Relaxed structures from a DFT study of these cases:
- W on In's site with added H near the interface of amorphous Al2O3 on bixbyite In2O3(001)
- W on In's site near the interface of amorphous Al2O3 on bixbyite In2O3(001)

They can include metastable forms and reference structures, such as a clean host or a free molecule. Learned potentials proposed many of the starting structures, and made any amorphous part.

A periodic cell (Al44HIn47O138W, charge +2), relaxed in r2SCAN:
231
Lattice="10.1571 0 0 0 10.1571 0 0 0 26.5713" pbc="T T T"
O 6.494 4.014 0.134
O 1.967 4.54 0.268
O 3.868 9.475 0.358
In 2.676 7.764 0.919
In 0.077 4.973 1.038
In 0.21 9.828 1.045
In 7.877 2.69 1.103
In 7.588 7.75 1.116
In 5.287 0.574 1.238
In 2.7 2.79 1.207
In 5.323 5.422 1.212
O 9.315 1.232 2.113
O 1.187 6.427 2.137
O 6.301 9.092 2.131
O 4.195 4.035 2.231
O 3.991 6.788 2.32
O 1.703 9.163 2.429
O 8.749 4.124 2.483
O 6.774 6.324 2.511
O 9.057 8.652 2.472
O 3.655 1.338 2.555
O 6.502 1.737 2.635
O 1.384 3.611 2.688
In 7.817 0.117 3.297
In 2.646 5.238 3.282
In 5.494 7.743 3.619
In 0.477 7.756 3.621
In 4.903 2.679 3.74
In 9.976 2.663 3.657
In 2.637 0.157 3.972
In 7.775 5.2 4.025
O 3.985 8.723 4.746
O 1.33 1.684 4.849
O 6.429 3.653 4.847
O 9.114 6.787 4.789
O 6.772 9.181 4.845
O 8.724 1.252 4.901
O 3.642 4.142 4.914
O 1.736 6.349 4.877
O 6.309 6.428 5.223
O 4.097 1.348 5.301
O 9.197 4.007 5.272
O 1.21 9.085 5.262
In 7.767 7.749 6.13
In 5.208 9.949 6.139
In 0.129 0.479 6.218
In 2.667 2.71 6.212
In 7.772 2.683 6.216
In 5.206 4.896 6.22
In 0.175 5.562 6.184
In 2.687 7.761 6.198
O 1.247 4.033 7.217
O 4.131 6.458 7.214
O 6.38 1.217 7.269
O 9.038 9.21 7.305
O 8.741 6.375 7.529
O 1.652 1.284 7.595
O 6.805 4.091 7.553
O 1.355 6.816 7.639
O 6.565 8.781 7.604
O 3.697 9.217 7.551
O 8.983 1.569 7.727
O 4.024 3.653 7.678
In 2.696 5.242 8.43
W 7.639 0.126 8.477
In 9.959 7.743 8.722
In 0.466 2.712 8.777
In 5.589 2.763 8.805
In 4.863 7.837 8.775
In 2.663 0.185 9.089
In 7.757 5.282 9.072
H 6.158 9.949 9.302
O 7.279 1.568 9.675
O 9.152 3.77 9.848
O 6.403 6.865 9.825
O 8.44 9.359 9.841
O 4.126 1.707 9.944
O 1.173 8.827 9.889
O 1.733 4.139 9.978
O 3.61 6.412 9.959
O 6.376 4.114 10.311
O 9.166 6.53 10.319
O 3.957 9.148 10.342
O 1.293 1.4 10.36
In 2.704 2.727 11.346
In 7.826 2.814 11.32
In 0.156 4.928 11.296
In 5.215 5.635 11.289
In 2.611 7.804 11.307
In 7.682 7.768 11.339
In 5.045 0.463 11.447
In 0.182 10.088 11.399
O 4.149 4.046 12.17
O 6.259 9.134 12.224
O 1.209 6.461 12.341
O 9.177 1.422 12.386
O 6.389 1.801 12.506
O 8.776 4.186 12.642
O 6.767 6.355 12.619
O 9.088 8.81 12.557
O 1.357 3.682 12.736
O 4.002 6.889 12.681
O 1.687 9.213 12.674
O 3.591 1.319 12.854
In 7.642 0.161 13.436
In 2.719 5.289 13.409
In 0.383 7.77 13.819
In 4.931 2.756 13.86
In 10.017 2.77 13.953
In 5.48 7.723 13.981
In 7.861 5.325 14.185
In 2.547 0.077 14.338
O 3.796 4.234 14.808
O 8.899 7.021 14.843
O 6.98 8.949 14.86
O 4.159 9.051 14.996
O 5.829 1.219 15.132
O 1.058 1.44 15.09
O 6.705 3.567 15.069
O 8.677 1.134 15.183
O 2.147 6.313 15.243
O 9.326 4.186 15.343
O 6.084 6.125 15.261
O 1.082 8.945 15.429
Al 7.253 2.002 15.787
Al 8.001 8.098 15.962
Al 4.796 0.147 16.079
Al 10.129 0.195 16.109
O 3.359 1.183 16.236
Al 6.04 4.728 16.286
Al 3.061 4.917 16.297
O 1.59 3.877 16.403
Al 1.925 2.105 16.745
Al 0.044 4.77 16.747
Al 1.683 7.277 16.702
O 9.13 9.083 16.932
O 4.63 4.079 17.116
O 0.103 6.507 17.183
O 7.065 7.59 17.349
O 7.482 4.862 17.392
O 0.639 1.087 17.538
O 7.291 2.065 17.542
O 2.856 6.11 17.645
O 5.601 9.898 17.559
O 1.463 8.504 18.015
O 9.772 3.931 18.333
Al 8.008 3.45 18.439
Al 7.597 6.311 18.405
Al 9.863 8.149 18.373
O 2.454 2.792 18.464
Al 4.178 3.203 18.575
Al 5.863 8.293 18.575
Al 6.512 0.813 18.716
O 4.145 8.007 18.96
Al 0.761 0.711 19.285
O 5.009 1.805 19.37
Al 1.105 3.589 19.381
Al 3.403 6.241 19.401
O 6.204 6.588 19.387
O 8.905 6.955 19.447
Al 2.6 8.72 19.351
O 6.82 9.406 19.596
O 9.745 9.541 19.613
O 6.926 3.916 19.72
O 4.292 4.572 19.66
O 2.462 0.272 19.76
O 7.721 1.458 20.012
O 0.311 2.194 20.185
O 1.895 4.854 20.309
O 2.114 7.314 20.283
Al 5.949 5.319 20.602
Al 8.236 9.842 20.66
Al 3.944 1.015 20.775
Al 6.503 2.571 20.917
O 4.305 6.281 21.209
Al 8.576 6.789 21.257
Al 3.691 4.245 21.43
O 3.111 2.477 21.518
Al 9.291 2.279 21.588
Al 1.668 6.174 21.637
O 5.554 1.224 21.728
O 7.315 5.686 21.738
O 5.456 3.948 21.792
O 7.906 8.378 21.797
O 3.748 9.503 21.772
O 9.172 0.545 22.018
O 10.061 6.123 22.005
O 7.777 2.958 22.099
Al 4.003 7.73 22.196
O 0.174 3.397 22.529
O 2.535 4.678 22.748
Al 1.854 2.86 22.837
O 2.408 7.359 22.852
O 1.497 0.977 22.952
Al 6.944 4.239 23.08
Al 2.941 0.001 23.2
Al 6.954 8.296 23.338
Al 0.009 0.077 23.396
Al 9.961 4.965 23.404
Al 5.74 1.186 23.474
O 5.229 7.742 23.495
O 0.121 8.573 23.955
O 6.908 10.021 23.981
O 4.118 0.925 24.124
O 6.179 2.727 24.166
O 8.439 4.67 24.171
O 6.125 5.387 24.172
O 7.958 7.377 24.436
Al 1.763 7.708 24.522
O 1.689 3.141 24.624
O 0.856 5.885 24.571
O 2.505 9.352 24.657
O 9.499 1.052 24.785
Al 4.844 6.378 24.88
Al 2.347 4.873 25.136
Al 7.5 5.797 25.249
Al 7.931 0.349 25.371
O 4.134 4.601 25.366
O 3.143 6.819 25.436
Al 9.46 7.769 25.386
Al 0.478 2.244 25.567
Al 5.286 3.27 25.574
Al 3.237 0.47 25.744
O 6.034 6.748 26.288
O 0.881 8.082 26.337
O 8.618 9.144 26.31
O 4.233 2.005 26.439
O 1.597 1.166 26.539
O 6.957 1.159 26.533
O 8.797 6.336 26.542
O 9.605 3.213 26.568

A periodic cell (Al44HIn47O138W, charge +2, net moment 2 μB), relaxed in r2SCAN:
231
Lattice="10.1571 0 0 0 10.1571 0 0 0 26.5713" pbc="T T T"
O 9.601 3.152 0.007
O 6.57 3.99 0.137
O 1.97 4.541 0.203
O 3.881 9.409 0.342
In 2.655 7.703 0.876
In 0.086 4.945 0.975
In 7.887 2.656 1.137
In 5.275 5.372 1.125
In 7.578 7.713 1.119
In 0.199 9.784 1.05
In 2.711 2.789 1.151
In 5.279 0.524 1.255
O 9.312 1.192 2.143
O 1.178 6.385 2.112
O 4.197 3.997 2.215
O 6.306 9.064 2.176
O 3.976 6.745 2.275
O 1.703 9.107 2.395
O 8.779 4.111 2.475
O 6.74 6.275 2.478
O 9.044 8.62 2.478
O 3.666 1.31 2.556
O 1.407 3.571 2.648
O 6.508 1.701 2.659
In 7.821 0.092 3.336
In 2.644 5.204 3.257
In 10 2.651 3.635
In 0.479 7.707 3.593
In 5.475 7.676 3.589
In 4.907 2.673 3.722
In 2.631 0.116 3.917
In 7.783 5.204 3.986
O 3.974 8.684 4.702
O 1.355 1.648 4.816
O 6.431 3.683 4.827
O 9.115 6.765 4.773
O 8.74 1.253 4.946
O 3.643 4.125 4.905
O 1.735 6.307 4.862
O 6.783 9.168 4.928
O 9.23 4.005 5.243
O 6.315 6.454 5.232
O 1.238 9.046 5.204
O 4.151 1.362 5.353
In 7.808 7.746 6.139
In 5.157 9.819 6.123
In 0.156 0.416 6.164
In 2.629 2.712 6.193
In 7.805 2.761 6.191
In 5.202 4.914 6.212
In 0.17 5.56 6.188
In 2.668 7.72 6.181
H 5.417 1.853 6.446
O 6.132 1.506 7.043
O 1.219 4.013 7.229
O 4.133 6.463 7.222
O 9.113 9.155 7.24
O 8.726 6.384 7.533
O 3.67 9.187 7.537
O 1.578 1.259 7.583
O 6.795 4.112 7.567
O 1.351 6.792 7.637
O 3.988 3.666 7.663
O 8.851 1.567 7.83
O 6.499 9.053 7.854
W 7.771 0.142 8.476
In 2.675 5.238 8.451
In 9.984 7.745 8.75
In 0.492 2.716 8.812
In 4.813 7.798 8.818
In 5.507 2.819 8.857
In 2.649 0.179 9.091
In 7.757 5.277 9.081
O 6.849 1.27 9.731
O 6.407 6.861 9.825
O 8.635 9.318 9.815
O 9.101 3.686 9.855
O 1.261 8.791 9.906
O 4.029 1.735 9.955
O 1.699 4.144 10.005
O 3.608 6.387 9.992
O 6.379 4.093 10.337
O 9.167 6.484 10.325
O 4.018 9.165 10.325
O 1.265 1.386 10.365
In 7.803 2.764 11.313
In 0.133 4.916 11.329
In 5.228 5.635 11.324
In 2.639 7.822 11.333
In 7.698 7.768 11.336
In 5.077 0.51 11.414
In 2.668 2.715 11.383
In 0.175 10.048 11.381
O 4.131 4.054 12.185
O 6.279 9.154 12.195
O 9.165 1.404 12.366
O 1.214 6.46 12.353
O 6.386 1.822 12.535
O 6.78 6.366 12.635
O 9.099 8.786 12.577
O 8.753 4.158 12.66
O 4.013 6.901 12.704
O 1.693 9.222 12.687
O 1.346 3.683 12.774
O 3.598 1.334 12.871
In 7.652 0.161 13.423
In 2.712 5.299 13.425
In 0.404 7.764 13.841
In 4.929 2.787 13.86
In 9.99 2.772 13.971
In 5.478 7.746 13.992
In 7.876 5.336 14.205
In 2.536 0.11 14.339
O 3.852 4.31 14.833
O 6.979 8.969 14.848
O 8.916 7.025 14.882
O 4.152 9.089 15.016
O 5.82 1.264 15.131
O 1.059 1.477 15.121
O 6.717 3.592 15.071
O 8.676 1.154 15.177
O 2.116 6.342 15.245
O 6.1 6.156 15.281
O 9.354 4.207 15.383
O 1.085 8.978 15.436
Al 7.256 2.025 15.787
Al 7.997 8.12 15.949
Al 4.777 0.213 16.069
Al 10.132 0.221 16.122
O 3.346 1.231 16.282
Al 6.021 4.736 16.278
Al 3.097 4.972 16.317
O 1.631 3.934 16.453
Al 1.724 7.336 16.703
Al 1.911 2.149 16.789
Al 0.072 4.804 16.789
O 9.117 9.103 16.927
O 4.634 4.091 17.16
O 0.167 6.538 17.245
O 7.043 7.635 17.337
O 7.48 4.884 17.381
O 7.322 2.108 17.541
O 5.658 9.992 17.507
O 0.611 1.127 17.562
O 3.029 6.245 17.603
O 1.439 8.58 17.988
Al 9.839 8.148 18.349
Al 8.023 3.495 18.445
O 9.793 3.983 18.396
Al 7.472 6.322 18.39
O 2.421 2.832 18.531
Al 5.872 8.431 18.476
Al 4.149 3.233 18.619
Al 6.526 0.875 18.709
O 4.184 8.227 18.929
O 5.951 6.51 19.227
Al 0.728 0.725 19.304
Al 3.795 6.425 19.313
Al 2.581 8.771 19.301
O 4.996 1.821 19.377
O 8.777 6.979 19.423
Al 1.099 3.599 19.501
O 6.828 9.434 19.565
O 9.732 9.527 19.629
O 6.896 3.936 19.704
O 4.203 4.593 19.721
O 2.426 0.292 19.782
O 7.703 1.475 20.009
O 2.192 7.261 20.107
O 0.275 2.189 20.227
Al 5.901 5.297 20.608
O 1.825 4.727 20.656
Al 8.214 9.879 20.66
Al 3.94 1.012 20.779
Al 6.505 2.579 20.919
O 4.388 6.367 21.194
Al 8.503 6.836 21.236
Al 1.551 6.328 21.445
O 3.098 2.432 21.539
Al 3.63 4.223 21.514
O 5.564 1.216 21.73
Al 9.332 2.298 21.669
O 7.258 5.729 21.691
O 5.447 3.936 21.788
O 7.854 8.416 21.791
O 3.737 9.491 21.769
O 10 6.178 21.948
O 9.145 0.557 22.039
O 7.798 3 22.081
Al 4.007 7.735 22.217
O 0.237 3.4 22.607
O 2.362 7.304 22.744
Al 1.919 2.803 22.946
O 1.472 0.936 22.958
Al 6.913 4.233 23.077
O 2.836 4.459 23.108
Al 2.925 10.142 23.191
Al 6.929 8.31 23.346
Al 10.146 0.044 23.399
Al 9.949 4.99 23.366
Al 5.716 1.177 23.477
O 5.211 7.759 23.527
O 0.112 8.535 23.927
O 6.884 10.02 23.998
O 4.093 0.908 24.122
O 8.421 4.692 24.126
O 6.171 2.717 24.163
O 6.099 5.384 24.157
O 7.947 7.376 24.415
O 0.88 5.843 24.501
Al 1.746 7.631 24.464
O 2.519 9.276 24.619
O 1.722 2.995 24.722
O 9.481 1.002 24.796
Al 4.861 6.392 24.889
Al 2.436 4.783 25.031
Al 7.492 5.792 25.233
O 3.147 6.765 25.341
Al 7.91 0.326 25.388
Al 9.449 7.756 25.376
Al 0.467 2.161 25.604
Al 5.341 3.214 25.628
O 4.231 4.601 25.605
Al 3.229 0.404 25.74
O 6.059 6.756 26.276
O 0.876 8.033 26.302
O 8.606 9.118 26.316
O 4.247 1.944 26.444
O 6.939 1.142 26.547
O 8.799 6.317 26.512
O 1.588 1.072 26.566

A periodic cell (Al44HIn47O138W, charge +1, net moment 1 μB), relaxed in r2SCAN:
231
Lattice="10.1571 0 0 0 10.1571 0 0 0 26.5713" pbc="T T T"
O 6.484 4.022 0.129
O 1.958 4.532 0.266
O 3.863 9.479 0.354
In 2.669 7.771 0.934
In 7.87 2.694 1.107
In 0.075 4.967 1.062
In 7.591 7.752 1.128
In 0.204 9.834 1.055
In 5.279 0.579 1.244
In 2.694 2.792 1.222
In 5.33 5.431 1.232
O 9.308 1.241 2.099
O 1.187 6.438 2.137
O 6.298 9.097 2.126
O 4.189 4.041 2.23
O 3.992 6.795 2.325
O 1.701 9.173 2.429
O 8.736 4.129 2.482
O 6.777 6.332 2.517
O 9.058 8.659 2.47
O 3.646 1.343 2.554
O 6.493 1.745 2.626
O 1.365 3.626 2.685
In 7.813 0.125 3.305
In 2.642 5.247 3.299
In 0.475 7.766 3.638
In 5.492 7.758 3.637
In 9.964 2.669 3.676
In 4.903 2.687 3.752
In 2.626 0.17 3.991
In 7.771 5.202 4.045
O 3.977 8.736 4.749
O 9.106 6.795 4.784
O 6.76 9.191 4.839
O 8.72 1.259 4.88
O 1.32 1.696 4.853
O 6.43 3.658 4.852
O 3.641 4.15 4.91
O 1.73 6.364 4.879
O 6.306 6.44 5.223
O 4.085 1.357 5.288
O 9.192 4.019 5.272
O 1.2 9.104 5.263
In 7.768 7.768 6.14
In 2.663 2.716 6.22
In 5.207 4.908 6.229
In 0.162 5.577 6.203
In 2.676 7.78 6.213
In 5.211 9.976 6.154
In 0.104 0.494 6.251
In 7.777 2.671 6.25
O 1.251 4.049 7.215
O 4.118 6.466 7.211
O 6.354 1.273 7.25
O 9.004 9.205 7.279
O 8.738 6.381 7.532
O 1.696 1.283 7.59
O 6.798 4.124 7.554
O 1.338 6.834 7.641
O 6.521 8.775 7.603
O 3.697 9.221 7.551
O 9.051 1.638 7.703
O 4.015 3.671 7.673
In 2.683 5.256 8.431
W 7.565 0.08 8.535
In 9.941 7.793 8.738
In 0.464 2.7 8.764
In 5.58 2.766 8.778
In 4.865 7.838 8.779
In 2.673 0.178 9.096
In 7.77 5.278 9.076
H 6.28 9.711 9.566
O 7.231 1.544 9.667
O 6.408 6.851 9.819
O 4.127 1.709 9.942
O 9.148 3.754 9.86
O 1.259 8.792 9.883
O 8.64 9.291 9.881
O 1.733 4.132 9.976
O 3.622 6.4 9.963
O 6.376 4.099 10.31
O 9.182 6.504 10.322
O 1.288 1.387 10.357
O 3.978 9.141 10.351
In 2.701 2.711 11.335
In 7.829 2.802 11.306
In 0.16 4.921 11.289
In 5.233 5.63 11.283
In 2.622 7.803 11.307
In 7.698 7.803 11.292
In 0.137 10.046 11.326
In 5.08 0.458 11.413
O 4.151 4.04 12.167
O 1.217 6.449 12.349
O 6.261 9.128 12.251
O 9.178 1.408 12.376
O 6.399 1.795 12.506
O 8.78 4.17 12.645
O 6.791 6.37 12.603
O 9.083 8.803 12.596
O 1.366 3.67 12.739
O 4.013 6.881 12.682
O 1.668 9.21 12.667
O 3.606 1.308 12.847
In 7.658 0.152 13.434
In 2.729 5.281 13.398
In 4.935 2.75 13.84
In 0.381 7.772 13.804
In 10.016 2.756 13.935
In 5.5 7.734 13.955
In 7.871 5.331 14.164
In 2.553 0.068 14.309
O 3.815 4.238 14.809
O 8.91 7.013 14.86
O 6.98 8.961 14.878
O 4.161 9.048 14.991
O 5.828 1.226 15.138
O 1.065 1.427 15.086
O 6.714 3.568 15.063
O 8.684 1.132 15.19
O 2.152 6.3 15.245
O 9.335 4.18 15.338
O 6.098 6.135 15.252
O 1.098 8.922 15.441
Al 7.258 2.004 15.78
Al 8.003 8.094 15.96
Al 4.798 0.143 16.071
Al 10.137 0.187 16.103
O 3.363 1.179 16.241
Al 6.037 4.731 16.263
Al 3.064 4.926 16.288
O 1.6 3.874 16.406
Al 1.93 2.099 16.733
Al 0.055 4.774 16.733
Al 1.684 7.297 16.678
O 9.136 9.077 16.932
O 4.636 4.085 17.116
O 0.115 6.509 17.19
O 7.474 4.867 17.386
O 7.066 7.596 17.352
O 0.642 1.084 17.535
O 7.296 2.065 17.541
O 2.862 6.119 17.64
O 5.597 9.9 17.561
O 1.468 8.506 18.019
O 9.771 3.934 18.322
Al 8.006 3.462 18.422
Al 7.594 6.313 18.401
Al 9.87 8.139 18.367
O 2.457 2.785 18.463
Al 4.179 3.202 18.565
Al 5.861 8.296 18.572
Al 6.515 0.813 18.711
O 4.147 8.008 18.969
Al 0.762 0.707 19.278
O 5.015 1.809 19.372
Al 1.103 3.588 19.365
Al 3.391 6.236 19.395
O 6.205 6.589 19.389
O 8.904 6.951 19.446
Al 2.602 8.72 19.352
O 6.821 9.406 19.595
O 9.747 9.536 19.612
O 6.931 3.913 19.716
O 4.291 4.569 19.657
O 2.463 0.272 19.762
O 7.723 1.453 20.019
O 0.309 2.192 20.175
O 1.889 4.862 20.285
O 2.114 7.318 20.288
Al 5.947 5.317 20.597
Al 8.238 9.838 20.657
Al 3.942 1.015 20.773
Al 6.499 2.568 20.912
O 4.301 6.276 21.209
Al 8.573 6.786 21.253
Al 3.691 4.244 21.423
O 3.109 2.478 21.515
Al 9.28 2.275 21.573
Al 1.667 6.169 21.636
O 5.55 1.224 21.729
O 7.313 5.682 21.735
O 5.454 3.946 21.787
O 7.904 8.374 21.795
O 3.745 9.502 21.772
O 9.172 0.542 22.015
O 10.058 6.122 22.002
O 7.77 2.953 22.099
Al 3.998 7.727 22.194
O 0.164 3.396 22.514
O 2.52 4.68 22.722
Al 1.843 2.862 22.826
O 1.495 0.979 22.947
O 2.404 7.358 22.855
Al 6.941 4.238 23.08
Al 2.939 0.003 23.2
Al 6.95 8.296 23.338
Al 0.007 0.081 23.398
Al 9.959 4.962 23.402
Al 5.738 1.188 23.474
O 5.225 7.743 23.491
O 0.116 8.576 23.954
O 6.906 10.022 23.978
O 4.115 0.926 24.123
O 6.172 2.731 24.164
O 8.435 4.671 24.169
O 6.124 5.391 24.168
O 7.955 7.377 24.435
Al 1.76 7.71 24.528
O 1.673 3.149 24.611
O 0.855 5.884 24.565
O 2.501 9.356 24.655
O 9.494 1.057 24.782
Al 4.837 6.371 24.883
Al 2.337 4.875 25.143
O 4.121 4.597 25.336
Al 7.494 5.797 25.254
Al 7.927 0.353 25.373
O 3.138 6.819 25.441
Al 9.455 7.773 25.39
Al 0.472 2.253 25.569
Al 5.277 3.272 25.574
Al 3.231 0.477 25.746
O 6.027 6.744 26.287
O 0.878 8.084 26.332
O 8.613 9.148 26.308
O 4.223 2.011 26.436
O 1.592 1.173 26.532
O 6.946 1.168 26.524
O 8.794 6.34 26.543
O 9.595 3.224 26.561

A periodic cell (Al44HIn47O138W, charge +2), relaxed in r2SCAN:
231
Lattice="10.1571 0 0 0 10.1571 0 0 0 26.5713" pbc="T T T"
O 9.596 3.163 0.01
O 6.562 3.989 0.142
O 1.968 4.543 0.213
O 3.861 9.41 0.343
In 2.651 7.707 0.897
In 0.086 4.943 0.998
In 7.881 2.655 1.136
In 5.279 5.372 1.143
In 7.58 7.702 1.121
In 0.205 9.783 1.061
In 5.266 0.526 1.247
In 2.705 2.79 1.165
O 9.31 1.195 2.127
O 1.173 6.393 2.13
O 6.297 9.057 2.132
O 4.193 3.998 2.23
O 3.975 6.749 2.291
O 1.7 9.117 2.433
O 3.644 1.309 2.545
O 8.766 4.104 2.488
O 6.742 6.274 2.491
O 9.049 8.612 2.474
O 6.494 1.697 2.644
O 1.389 3.579 2.658
In 7.813 0.084 3.304
In 2.64 5.207 3.271
In 0.476 7.721 3.621
In 5.478 7.699 3.6
In 9.983 2.646 3.652
In 4.895 2.651 3.734
In 2.63 0.133 3.961
In 7.766 5.177 4.009
O 3.984 8.696 4.736
O 1.33 1.668 4.847
O 6.424 3.63 4.845
O 9.107 6.763 4.789
O 6.766 9.154 4.845
O 8.722 1.231 4.905
O 3.637 4.122 4.912
O 1.736 6.324 4.873
O 6.305 6.407 5.216
O 4.091 1.326 5.298
O 9.197 3.988 5.271
O 1.207 9.066 5.262
In 7.761 7.73 6.126
In 5.207 9.929 6.129
In 0.128 0.464 6.214
In 2.666 2.693 6.21
In 7.772 2.669 6.211
In 5.204 4.878 6.213
In 0.171 5.544 6.182
In 2.686 7.743 6.191
O 1.249 4.022 7.22
O 4.134 6.446 7.214
O 6.38 1.2 7.268
O 9.035 9.199 7.305
O 8.741 6.367 7.53
O 3.696 9.206 7.547
O 1.65 1.274 7.595
O 6.808 4.081 7.553
O 1.355 6.804 7.637
O 6.567 8.769 7.607
O 8.984 1.559 7.732
O 4.024 3.641 7.679
In 2.7 5.236 8.428
W 7.638 0.118 8.472
In 9.962 7.739 8.717
In 0.464 2.707 8.775
In 5.593 2.76 8.805
In 4.863 7.832 8.772
In 2.667 0.184 9.084
In 7.755 5.281 9.07
H 6.167 9.934 9.312
O 7.272 1.567 9.674
O 6.404 6.868 9.83
O 8.448 9.365 9.843
O 4.122 1.714 9.947
O 9.156 3.774 9.853
O 1.176 8.826 9.885
O 1.732 4.143 9.981
O 3.612 6.413 9.963
O 6.377 4.12 10.316
O 9.168 6.533 10.32
O 3.961 9.152 10.34
O 1.296 1.403 10.359
In 2.701 2.736 11.344
In 7.835 2.82 11.314
In 0.161 4.938 11.298
In 5.223 5.647 11.294
In 2.613 7.811 11.305
In 7.687 7.775 11.338
In 5.047 0.472 11.441
In 0.182 10.089 11.39
O 4.146 4.062 12.175
O 6.263 9.146 12.22
O 1.213 6.472 12.344
O 9.187 1.433 12.385
O 6.393 1.815 12.495
O 6.775 6.367 12.63
O 9.094 8.816 12.562
O 1.368 3.697 12.748
O 8.783 4.195 12.655
O 4.006 6.904 12.686
O 1.694 9.229 12.669
O 3.594 1.342 12.857
In 7.651 0.18 13.421
In 2.722 5.306 13.419
In 4.944 2.793 13.836
In 0.398 7.785 13.826
In 10.016 2.797 13.961
In 5.476 7.746 13.982
In 7.879 5.347 14.2
In 2.533 0.117 14.332
O 3.855 4.302 14.823
O 6.98 8.975 14.843
O 8.918 7.038 14.867
O 4.155 9.099 14.996
O 5.828 1.269 15.112
O 1.064 1.491 15.114
O 6.723 3.596 15.057
O 8.679 1.157 15.176
O 2.13 6.346 15.24
O 6.098 6.157 15.275
O 9.357 4.214 15.375
O 1.077 8.997 15.414
Al 7.261 2.031 15.781
Al 7.999 8.128 15.944
Al 4.785 0.217 16.054
Al 10.129 0.23 16.113
O 3.352 1.232 16.27
Al 6.026 4.736 16.272
Al 3.104 4.966 16.31
O 1.633 3.935 16.443
Al 1.731 7.319 16.708
Al 1.917 2.151 16.784
Al 0.073 4.801 16.786
O 9.121 9.106 16.921
O 4.639 4.089 17.153
O 0.168 6.535 17.236
O 7.047 7.635 17.33
O 7.484 4.884 17.375
O 7.319 2.113 17.534
O 5.662 9.993 17.494
O 0.616 1.129 17.555
O 3.03 6.235 17.601
O 1.444 8.576 17.975
Al 9.841 8.152 18.343
Al 8.024 3.494 18.445
O 9.794 3.981 18.391
Al 7.475 6.323 18.385
O 2.424 2.835 18.523
Al 5.874 8.432 18.468
Al 4.153 3.236 18.617
Al 6.525 0.877 18.703
O 4.184 8.226 18.916
O 5.954 6.512 19.221
Al 0.729 0.729 19.3
Al 3.796 6.426 19.313
Al 2.582 8.772 19.293
O 4.996 1.821 19.371
O 8.781 6.981 19.417
Al 1.102 3.601 19.499
O 6.828 9.435 19.558
O 9.734 9.53 19.622
O 6.896 3.938 19.7
O 4.205 4.595 19.718
O 2.427 0.293 19.774
O 7.702 1.478 20.002
O 2.191 7.264 20.101
O 0.276 2.192 20.223
O 1.828 4.731 20.65
Al 5.903 5.301 20.607
Al 8.215 9.881 20.657
Al 3.941 1.013 20.778
Al 6.508 2.581 20.918
O 4.391 6.374 21.188
Al 8.506 6.839 21.233
Al 1.554 6.331 21.442
O 3.097 2.433 21.536
Al 3.631 4.221 21.513
O 5.566 1.219 21.728
Al 9.336 2.301 21.67
O 7.261 5.732 21.686
O 5.449 3.939 21.785
O 7.855 8.418 21.788
O 3.737 9.494 21.766
O 10.002 6.182 21.946
O 9.148 0.558 22.035
O 7.801 3.001 22.078
Al 4.01 7.737 22.219
O 0.239 3.406 22.603
O 2.364 7.306 22.742
Al 1.919 2.807 22.949
O 1.471 0.941 22.958
Al 6.913 4.231 23.08
O 2.836 4.46 23.105
Al 2.924 10.145 23.188
Al 6.93 8.31 23.347
Al 10.145 0.048 23.402
Al 9.95 4.994 23.367
Al 5.716 1.179 23.477
O 5.212 7.76 23.528
O 0.113 8.538 23.933
O 6.885 10.021 23.995
O 4.091 0.911 24.12
O 8.422 4.692 24.125
O 6.168 2.721 24.162
O 6.101 5.386 24.155
O 7.949 7.377 24.418
O 0.881 5.848 24.502
Al 1.749 7.633 24.466
O 2.517 9.279 24.615
O 1.715 3.002 24.724
O 9.477 1.009 24.794
Al 4.859 6.385 24.896
Al 2.433 4.787 25.04
Al 7.492 5.792 25.234
O 3.145 6.766 25.344
Al 7.909 0.326 25.39
Al 9.45 7.759 25.382
Al 0.46 2.168 25.609
Al 5.337 3.214 25.63
O 4.228 4.601 25.602
Al 3.218 0.408 25.74
O 6.059 6.747 26.28
O 0.879 8.039 26.313
O 8.608 9.12 26.319
O 4.236 1.947 26.441
O 6.93 1.148 26.537
O 8.802 6.315 26.514
O 1.58 1.075 26.566
